Relaxed structures: Im-3m Fe(100) on P4mm BaTiO3(100)

2 cells of Fe(100) on 1 of BaTiO3(100), with [011] along [010]; the film is strained by +0.0% and −1.5% in the plane and +0.8% along its normal. The learned potential PET-MAD placed the film on the substrate, for up to three pairs of terminations. DFT then relaxed up to 6 Å on each side of the interface, with the rest of the substrate held and the rest of the film rigid, and the same atoms of each slab alone.

The strained slab of Im-3m Fe(100) alone (Fe18), relaxed in r2SCAN+rVV10:
18
Lattice="3.9762 0 0 0 4.0379 0 0 0 25.6" pbc="T T F"
Fe 0.004 1.999 7.055
Fe 1.993 4.018 7.055
Fe 1.992 1.999 8.448
Fe 0.004 4.018 8.448
Fe 0.004 1.999 9.904
Fe 1.992 4.018 9.904
Fe 1.992 1.999 11.362
Fe 0.004 4.018 11.362
Fe 0.004 1.999 12.8
Fe 1.992 4.018 12.8
Fe 1.992 1.999 14.239
Fe 0.004 4.018 14.239
Fe 0.004 1.999 15.679
Fe 1.992 4.018 15.679
Fe 1.992 1.999 17.118
Fe 0.004 4.018 17.118
Fe 0.004 1.999 18.557
Fe 1.992 4.018 18.557
